Relaxed surfaces of Ta16O31Ba8 (I4/mmm)

Miller indices refer to the conventional cell with roughly a = 4.2 Å, c = 86.4 Å. A slab's termination, or an adsorbate's site, needn't be the most stable one. Unless it was free, the lattice is the bulk crystal's, which may come from another functional.

A (116) slab (32 Ba, 124 O and 64 Ta atoms), relaxed in r2SCAN with the first 91 atoms held:
220
Lattice="5.8955 0 0 0 44.0917 0 0 0 28.4453" pbc="T T F"
Ba 0 1.004 12.037
Ta 0 15.568 12.01
O 2.948 1.095 12.056
Ta 0 30.519 12.062
Ta 1.474 9.294 12.23
Ta 4.422 9.294 12.23
O 1.474 38.757 12.244
O 4.422 38.757 12.244
Ba 2.948 17.411 12.387
O 0 17.537 12.413
Ta 2.948 3.023 12.45
Ba 2.948 32.549 12.477
O 0 32.637 12.495
O 1.474 11.381 12.657
O 4.422 11.381 12.657
O 1.474 26.207 12.683
O 4.422 26.207 12.683
Ta 1.474 40.84 12.67
Ta 4.422 40.84 12.67
O 2.948 4.952 12.845
Ba 0 5.039 12.863
O 2.948 20.051 12.928
Ta 0 34.566 12.89
Ba 0 20.177 12.953
Ta 1.474 28.294 13.111
Ta 4.422 28.294 13.111
O 1.474 42.923 13.097
O 4.422 42.923 13.097
Ta 2.948 7.069 13.279
Ta 2.948 22.02 13.331
O 0 36.493 13.285
Ba 2.948 36.584 13.303
O 1.474 15.297 13.459
O 4.422 15.297 13.459
O 1.474 30.374 13.536
O 4.422 30.374 13.536
O 0 9.008 13.676
O 2.948 23.939 13.724
Ta 0 38.611 13.718
Ba 0 24.085 13.753
O 1.474 2.728 13.894
O 4.422 2.728 13.894
Ta 2.948 10.93 14.069
O 2.948 40.544 14.114
Ta 2.948 26.067 14.159
O 1.474 34.269 14.334
O 4.422 34.269 14.334
Ba 0 12.912 14.475
O 2.948 13.058 14.505
Ta 0 42.477 14.51
O 0 27.989 14.553
O 1.474 6.623 14.692
O 4.422 6.623 14.692
O 1.474 21.7 14.77
O 4.422 21.7 14.77
Ba 2.948 0.413 14.925
O 0 0.504 14.943
Ta 2.948 14.977 14.898
Ta 2.948 29.928 14.95
Ta 1.474 8.703 15.118
Ta 4.422 8.703 15.118
O 1.474 38.166 15.132
O 4.422 38.166 15.132
Ta 0 2.432 15.338
Ba 0 16.82 15.275
O 2.948 16.946 15.301
Ba 0 31.958 15.365
O 2.948 32.046 15.383
O 1.474 10.79 15.545
O 4.422 10.79 15.545
O 1.474 25.616 15.571
O 4.422 25.616 15.571
Ta 1.474 40.249 15.558
Ta 4.422 40.249 15.558
O 0 4.36 15.733
Ba 2.948 4.448 15.751
O 0 19.46 15.815
Ba 2.948 19.586 15.841
Ta 2.948 33.974 15.778
Ta 1.474 27.703 15.999
Ta 4.422 27.703 15.999
O 1.474 42.331 15.984
O 4.422 42.331 15.984
Ta 0 6.478 16.167
Ta 0 21.429 16.219
O 2.948 35.902 16.173
Ba 0 35.993 16.191
O 1.474 14.706 16.347
O 4.422 14.706 16.347
O 1.474 29.782 16.424
O 4.422 29.782 16.424
O 0 10.131 7.952
Ba 0 14.31 8.307
O 2.948 41.636 8.393
O 2.948 14.304 8.648
Ta 2.948 12.408 8.809
Ba 2.948 1.667 8.935
O 1.459 7.877 9.025
O 4.437 7.877 9.025
Ta 0 43.801 9.126
O 0 1.654 9.237
Ta 1.392 9.828 9.258
Ta 4.504 9.828 9.258
Ta 2.948 30.98 9.293
Ta 2.948 16.303 9.367
O 1.487 39.382 9.465
O 4.408 39.382 9.465
Ba 2.948 5.952 9.648
Ba 0 18.182 9.563
Ba 0 32.98 9.55
O 1.349 12.02 9.735
O 4.546 12.02 9.735
O 2.948 18.146 9.706
O 2.948 33.214 9.699
Ta 1.549 41.339 9.692
Ta 4.346 41.339 9.692
Ta 0 3.673 9.904
O 1.437 26.983 9.871
O 4.458 26.983 9.871
O 0 5.538 10.047
Ba 2.948 20.786 10.012
Ba 0 37.436 10.128
Ta 1.467 28.927 10.185
Ta 4.428 28.927 10.185
O 1.587 43.528 10.151
O 4.309 43.528 10.151
O 0 20.684 10.331
Ta 2.948 35.071 10.333
Ta 0 7.681 10.371
O 1.396 15.826 10.49
O 4.499 15.826 10.49
Ba 2.948 25.007 10.454
O 2.948 37.012 10.544
Ta 0 22.638 10.74
O 1.515 31.036 10.724
O 4.381 31.036 10.724
O 2.948 9.615 10.778
Ta 2.948 39.17 10.799
O 1.611 3.262 10.878
O 4.284 3.262 10.878
O 0 24.562 10.923
Ta 0 11.509 11.19
Ta 0 26.7 11.23
O 0 41.134 11.214
O 1.306 34.846 11.318
O 4.59 34.846 11.318
Ta 2.948 43.04 11.618
O 0 13.64 11.663
O 2.948 28.615 11.658
O 1.482 7.216 11.831
O 4.413 7.216 11.831
Ba 2.948 13.571 11.792
O 1.597 22.355 11.808
O 4.299 22.355 11.808
O 0 23.385 16.47
Ba 2.948 23.359 16.47
O 1.476 2.233 16.645
O 4.42 2.233 16.645
O 2.948 8.389 16.568
Ta 2.948 38.041 16.618
Ta 0 10.433 17.007
Ta 0 25.491 17.02
O 0 39.936 17.012
O 1.472 33.781 17.078
O 4.424 33.781 17.078
O 0 12.428 17.263
Ta 2.948 41.918 17.42
O 1.477 6.017 17.545
O 4.418 6.017 17.545
O 2.948 27.378 17.451
O 1.454 21.22 17.576
O 4.441 21.22 17.576
O 2.948 44.002 17.661
Ta 0 29.38 17.865
Ta 1.447 8.175 18.014
Ta 4.448 8.175 18.014
Ba 2.948 12.277 18.031
Ta 0 14.382 17.953
O 0 16.38 17.968
O 1.472 37.576 17.99
O 4.424 37.576 17.99
O 0 31.473 18.089
Ta 2.948 1.76 18.283
Ba 2.948 16.087 18.308
O 1.419 10.066 18.38
O 4.476 10.066 18.38
O 2.948 18.884 18.363
Ba 0 43.757 18.406
O 1.373 24.993 18.473
O 4.522 24.993 18.473
Ta 1.505 39.74 18.464
Ta 4.391 39.74 18.464
O 2.948 3.903 18.627
Ta 0 33.304 18.724
Ba 0 3.596 18.805
Ta 2.948 5.874 18.764
Ba 0 18.789 18.805
Ba 2.948 31.217 18.803
O 1.523 41.63 18.826
O 4.373 41.63 18.826
Ta 1.391 27.192 18.966
Ta 4.505 27.192 18.966
O 1.451 14.159 19.056
O 4.445 14.159 19.056
O 0 35.458 19.072
Ta 2.948 20.613 19.173
O 1.445 29.121 19.212
O 4.451 29.121 19.212
Ta 0 37.417 19.197
Ba 2.948 35.144 19.254
O 1.489 1.618 19.374
O 4.407 1.618 19.374
Ta 2.948 24.569 19.401
O 2.948 22.714 19.712
O 1.459 33.174 19.813
O 4.437 33.174 19.813
Ba 0 22.434 19.959
O 1.48 20.398 20.251
O 4.416 20.398 20.251
O 0 26.855 20.262

A (118) slab (32 Ba, 124 O and 64 Ta atoms), relaxed in r2SCAN with the first 85 atoms held:
220
Lattice="5.8955 0 0 2.9478 44.7761 0 0 0 27.026" pbc="T T F"
Ba 5.896 32.245 11.438
O 2.948 32.332 11.462
Ta 5.896 10.569 11.633
Ta 5.896 21.684 11.611
O 4.422 38.456 11.606
O 7.369 38.456 11.606
Ba 5.896 0.019 11.808
O 2.948 0.108 11.833
Ta 4.422 27.959 11.796
Ta 7.369 27.959 11.796
O 1.474 6.231 11.976
O 4.422 6.231 11.976
Ta 2.948 34.231 11.98
O 5.896 23.573 12.127
Ba 2.948 12.52 12.165
O 5.896 12.664 12.205
Ba 2.948 23.717 12.166
Ta 4.422 40.507 12.166
Ta 7.369 40.507 12.166
Ta 2.948 2.006 12.351
O 4.422 30.006 12.355
O 7.369 30.006 12.355
Ta 1.474 8.279 12.535
Ta 4.422 8.279 12.535
O 2.948 36.13 12.499
Ba 5.896 36.219 12.523
Ta 5.896 14.554 12.72
Ta 5.896 25.668 12.699
O 4.422 42.558 12.725
O 7.369 42.558 12.725
O 2.948 3.906 12.869
Ba 5.896 3.992 12.893
O 1.474 21.271 13.026
O 4.422 21.271 13.026
O 1.474 10.334 13.096
O 4.422 10.334 13.096
Ta 2.948 38.215 13.068
Ba 2.948 16.369 13.216
O 5.896 16.493 13.249
O 2.948 27.561 13.215
Ta 2.948 5.991 13.439
O 4.422 33.842 13.402
O 7.369 33.842 13.402
O 5.896 40.119 13.587
Ta 5.896 29.47 13.736
O 1.474 1.619 13.773
O 4.422 1.619 13.773
O 2.948 18.969 13.925
O 5.896 7.9 13.96
Ba 5.896 19.092 13.959
O 1.474 14.19 14.149
O 4.422 14.19 14.149
O 4.422 25.128 14.079
O 7.369 25.128 14.079
Ta 2.948 42.022 14.107
Ba 2.948 31.469 14.282
O 5.896 31.556 14.306
O 4.422 37.68 14.449
O 7.369 37.68 14.449
Ta 2.948 9.793 14.476
Ta 2.948 20.908 14.455
Ta 4.422 27.183 14.64
Ta 7.369 27.183 14.64
Ba 5.896 44.019 14.652
O 2.948 44.108 14.676
O 1.474 5.455 14.82
O 4.422 5.455 14.82
Ta 5.896 33.455 14.824
Ba 5.896 11.744 15.009
O 2.948 11.888 15.048
O 2.948 22.797 14.97
Ba 5.896 22.941 15.01
Ta 4.422 39.731 15.009
Ta 7.369 39.731 15.009
Ta 5.896 1.23 15.195
O 4.422 29.23 15.199
O 7.369 29.23 15.199
O 5.896 35.353 15.342
Ta 1.474 7.502 15.379
Ta 4.422 7.502 15.379
Ba 2.948 35.442 15.367
Ta 2.948 24.892 15.542
Ta 2.948 13.777 15.564
O 4.422 41.781 15.569
O 7.369 41.781 15.569
O 5.896 41.551 7.943
Ba 5.896 20.573 8.247
Ta 5.896 30.877 8.163
O 5.896 9.396 8.327
O 1.458 3.138 8.383
O 4.438 3.138 8.383
O 4.38 26.842 8.484
O 7.411 26.842 8.484
O 2.948 20.594 8.565
Ba 2.948 32.87 8.554
Ba 2.948 1.154 8.721
O 5.896 33.075 8.711
O 1.477 15.792 8.752
O 4.418 15.792 8.752
O 5.896 0.835 8.915
Ta 4.417 28.76 8.911
Ta 7.374 28.76 8.911
O 4.433 39.231 8.868
O 7.358 39.231 8.868
Ta 2.948 43.721 8.867
Ba 5.896 13.685 9.013
Ba 5.896 24.794 8.968
Ta 2.948 22.421 9.074
O 1.441 7.082 9.237
O 4.455 7.082 9.237
Ta 2.948 11.528 9.221
Ta 4.504 41.165 9.224
Ta 7.287 41.165 9.224
O 2.948 13.451 9.308
O 2.948 24.387 9.41
Ba 2.948 37.257 9.411
Ta 5.896 2.932 9.466
Ta 5.896 34.893 9.462
Ba 2.948 4.999 9.557
Ta 1.398 8.995 9.597
Ta 4.498 8.995 9.597
O 4.458 30.835 9.576
O 7.333 30.835 9.576
Ta 2.948 15.504 9.813
Ta 2.948 26.461 9.817
O 5.896 36.81 9.8
O 4.517 43.311 9.832
O 7.274 43.311 9.832
O 4.546 22.148 10.137
O 7.245 22.148 10.137
O 5.896 4.691 10.23
O 1.369 11.147 10.2
O 4.526 11.147 10.2
Ta 5.896 38.949 10.189
Ba 5.896 17.16 10.372
O 5.896 28.365 10.363
O 4.251 34.607 10.426
O 7.54 34.607 10.426
Ta 5.896 6.752 10.571
O 2.948 17.217 10.742
O 2.948 40.886 10.73
Ta 2.948 30.224 10.875
O 5.896 19.793 10.986
O 1.468 2.295 11.057
O 4.427 2.295 11.057
O 2.948 8.699 11.107
Ba 2.948 19.776 11.116
O 4.437 25.917 11.244
O 7.354 25.917 11.244
Ta 5.896 42.77 11.256
O 1.454 14.898 11.376
O 4.441 14.898 11.376
Ba 2.948 3.298 15.629
O 5.896 3.128 15.726
O 1.493 20.564 15.798
O 4.402 20.564 15.798
O 1.489 9.543 15.931
O 4.407 9.543 15.931
Ta 5.896 37.46 15.926
Ba 5.896 15.686 16.059
O 5.896 26.768 16.069
O 4.42 33.179 16.109
O 7.371 33.179 16.109
O 2.948 15.668 16.189
Ta 5.896 5.24 16.305
O 5.896 18.247 16.436
O 2.948 39.336 16.441
Ta 2.948 28.744 16.612
O 1.298 0.837 16.74
O 4.597 0.837 16.74
O 2.948 7.095 16.812
Ba 2.948 18.304 16.806
O 1.599 13.313 17.038
O 4.296 13.313 17.038
O 4.314 24.326 16.983
O 7.477 24.326 16.983
O 2.948 30.814 16.969
Ta 5.896 41.253 16.988
O 4.414 36.92 17.258
O 7.377 36.92 17.258
Ta 5.896 8.999 17.359
Ta 5.896 19.962 17.361
O 5.896 43.406 17.39
O 1.507 4.631 17.593
O 4.388 4.631 17.593
Ta 4.344 26.488 17.575
Ta 7.447 26.488 17.575
Ta 2.948 0.563 17.69
Ba 5.896 30.519 17.664
Ta 2.948 32.606 17.721
O 5.896 11.075 17.766
Ba 2.948 42.954 17.782
O 5.896 22.018 17.863
O 4.392 28.402 17.937
O 7.399 28.402 17.937
Ta 4.457 39.039 17.885
Ta 7.334 39.039 17.885
Ta 5.896 23.939 17.951
Ta 5.896 13.041 18.1
Ba 2.948 10.671 18.205
Ba 2.948 21.782 18.165
O 2.948 34.733 18.198
Ta 1.466 6.708 18.263
Ta 4.43 6.708 18.263
O 4.439 40.933 18.342
O 7.352 40.933 18.342
O 2.948 2.392 18.424
O 1.47 19.676 18.423
O 4.426 19.676 18.423
Ba 5.896 34.409 18.361
Ta 2.948 36.686 18.467
Ba 5.896 2.567 18.592
O 5.896 14.868 18.607
O 1.435 8.622 18.694
O 4.461 8.622 18.694
O 2.948 26.088 18.846
O 4.406 32.406 18.799
O 7.385 32.406 18.799
Ba 2.948 14.888 18.928
Ta 2.948 4.561 18.977

A (118) slab (32 Ba, 124 O and 64 Ta atoms), relaxed in r2SCAN with the first 87 atoms held:
220
Lattice="5.8955 0 0 2.9478 44.7761 0 0 0 27.5457" pbc="T T F"
Ba 2.948 29.917 11.624
O 5.896 30.003 11.647
Ta 2.948 8.24 11.818
Ta 2.948 19.355 11.796
O 4.422 36.127 11.791
O 7.369 36.127 11.791
Ta 4.422 25.63 11.981
Ta 7.369 25.63 11.981
Ba 5.896 42.466 11.994
O 2.948 42.555 12.018
O 1.474 3.902 12.162
O 4.422 3.902 12.162
Ta 5.896 31.902 12.166
O 2.948 21.244 12.312
Ba 5.896 10.191 12.351
O 2.948 10.336 12.39
Ba 5.896 21.389 12.351
Ta 4.422 38.178 12.351
Ta 7.369 38.178 12.351
O 4.422 27.678 12.54
O 7.369 27.678 12.54
Ta 2.948 44.454 12.536
Ta 1.474 5.95 12.721
Ta 4.422 5.95 12.721
O 5.896 33.801 12.684
Ba 2.948 33.89 12.708
Ta 2.948 12.225 12.906
Ta 2.948 23.34 12.884
O 4.422 40.229 12.911
O 7.369 40.229 12.911
O 5.896 1.577 13.055
Ba 2.948 1.663 13.078
O 1.474 18.943 13.212
O 4.422 18.943 13.212
O 1.474 8.005 13.281
O 4.422 8.005 13.281
Ta 5.896 35.887 13.253
Ba 5.896 14.04 13.401
O 2.948 14.164 13.435
O 5.896 25.232 13.401
Ta 5.896 3.662 13.624
O 4.422 31.514 13.587
O 7.369 31.514 13.587
O 2.948 37.79 13.773
Ta 2.948 27.141 13.922
O 4.422 44.066 13.958
O 7.369 44.066 13.958
O 2.948 5.572 14.145
O 5.896 16.64 14.111
Ba 2.948 16.764 14.145
O 1.474 11.861 14.334
O 4.422 11.861 14.334
O 4.422 22.799 14.264
O 7.369 22.799 14.264
Ta 5.896 39.693 14.292
Ba 5.896 29.14 14.467
O 2.948 29.227 14.491
Ta 5.896 18.579 14.64
O 4.422 35.351 14.635
O 7.369 35.351 14.635
Ta 5.896 7.464 14.662
Ta 4.422 24.854 14.825
Ta 7.369 24.854 14.825
Ba 2.948 41.69 14.837
O 5.896 41.779 14.862
O 1.474 3.126 15.005
O 4.422 3.126 15.005
Ta 2.948 31.126 15.009
Ba 2.948 9.415 15.194
O 5.896 9.559 15.234
O 5.896 20.468 15.156
Ba 2.948 20.612 15.195
Ta 4.422 37.402 15.195
Ta 7.369 37.402 15.195
O 4.422 26.901 15.384
O 7.369 26.901 15.384
Ta 5.896 43.677 15.38
O 2.948 33.025 15.528
Ta 1.474 5.174 15.564
Ta 4.422 5.174 15.564
Ba 5.896 33.114 15.552
Ta 5.896 11.449 15.749
Ta 5.896 22.564 15.728
O 4.422 39.453 15.755
O 7.369 39.453 15.755
O 2.948 0.801 15.898
Ba 5.896 0.887 15.922
O 4.406 33.007 8.2
O 7.385 33.007 8.2
Ba 2.948 18.219 8.438
O 2.948 7.019 8.501
Ta 2.948 28.706 8.53
O 4.447 24.458 8.646
O 7.344 24.458 8.646
Ba 5.896 30.99 8.644
Ta 5.896 41.111 8.726
O 5.896 18.24 8.763
O 2.948 30.661 8.767
O 1.47 13.445 8.935
O 4.425 13.445 8.935
O 4.345 37.088 9.028
O 7.446 37.088 9.028
Ta 4.454 26.343 9.108
Ta 7.337 26.343 9.108
Ba 2.948 43.104 9.114
Ba 2.948 11.341 9.202
Ba 2.948 22.414 9.177
Ba 5.896 34.925 9.246
Ta 5.896 20.072 9.261
Ta 2.948 32.786 9.279
O 5.896 43.303 9.269
O 1.486 4.707 9.428
O 4.41 4.707 9.428
Ta 5.896 9.176 9.403
O 5.896 11.101 9.507
Ta 4.422 38.983 9.47
Ta 7.369 38.983 9.47
O 5.896 22.032 9.593
O 4.416 28.462 9.733
O 7.375 28.462 9.733
Ta 1.554 6.642 9.783
Ta 4.342 6.642 9.783
Ta 2.948 0.35 10.018
Ba 5.896 2.722 9.963
Ta 5.896 13.161 9.998
Ta 5.896 24.118 10.001
O 2.948 34.597 10.017
O 4.455 41.065 10.127
O 7.336 41.065 10.127
O 1.604 19.809 10.317
O 4.291 19.809 10.317
O 2.948 2.269 10.35
O 1.581 8.798 10.378
O 4.314 8.798 10.378
Ta 2.948 36.646 10.392
Ba 2.948 14.822 10.552
O 2.948 26.036 10.551
Ta 2.948 4.41 10.746
O 5.896 14.878 10.92
O 4.416 32.188 10.869
O 7.375 32.188 10.869
O 5.896 38.589 10.916
O 1.304 0.059 10.983
O 4.591 0.059 10.983
Ta 5.896 27.904 11.067
O 2.948 17.459 11.178
O 5.896 6.349 11.291
Ba 5.896 17.436 11.308
O 4.409 23.586 11.432
O 7.382 23.586 11.432
Ta 2.948 40.445 11.428
O 1.493 12.565 11.563
O 4.402 12.565 11.563
O 1.453 18.236 15.984
O 4.442 18.236 15.984
O 1.461 7.219 16.112
O 4.434 7.219 16.112
Ta 2.948 35.135 16.099
Ba 2.948 13.367 16.236
O 2.948 24.443 16.253
O 5.896 13.345 16.366
Ta 2.948 2.902 16.48
O 2.948 15.922 16.619
O 4.288 30.785 16.562
O 7.503 30.785 16.562
O 5.896 36.998 16.628
O 4.421 43.4 16.665
O 7.37 43.4 16.665
Ta 5.896 26.339 16.795
O 5.896 4.774 16.995
Ba 5.896 15.978 16.986
O 1.342 10.996 17.23
O 4.554 10.996 17.23
O 4.523 21.986 17.156
O 7.268 21.986 17.156
Ta 2.948 38.967 17.168
O 5.896 28.452 17.255
Ta 2.948 6.691 17.543
Ta 2.948 17.634 17.55
Ta 5.896 30.304 17.509
O 4.306 34.546 17.535
O 7.485 34.546 17.535
O 2.948 41.033 17.523
Ba 2.948 28.015 17.624
O 1.467 2.352 17.812
O 4.429 2.352 17.812
Ta 4.499 24.126 17.767
Ta 7.292 24.126 17.767
O 2.948 8.776 17.949
O 2.948 19.686 18.05
Ta 2.948 21.614 18.146
O 4.438 26.059 18.126
O 7.353 26.059 18.126
Ta 4.348 36.708 18.131
Ta 7.444 36.708 18.131
Ba 5.896 40.739 18.219
Ta 2.948 10.735 18.284
Ba 5.896 19.45 18.341
O 5.896 32.275 18.306
Ta 2.948 42.826 18.278
Ta 1.507 4.467 18.437
Ta 4.389 4.467 18.437
Ba 5.896 8.395 18.368
Ta 5.896 34.202 18.531
O 4.39 38.623 18.493
O 7.401 38.623 18.493
O 1.477 17.344 18.61
O 4.418 17.344 18.61
Ba 2.948 32.248 18.614
O 5.896 0.169 18.755
O 2.948 12.568 18.78
O 1.499 6.354 18.897
O 4.396 6.354 18.897
Ba 5.896 44.626 18.919
Ta 5.896 2.122 19.023
O 5.896 23.744 19.047
Ba 5.896 12.589 19.108
O 2.948 36.302 19.397
O 4.406 42.622 19.355
O 7.385 42.622 19.355
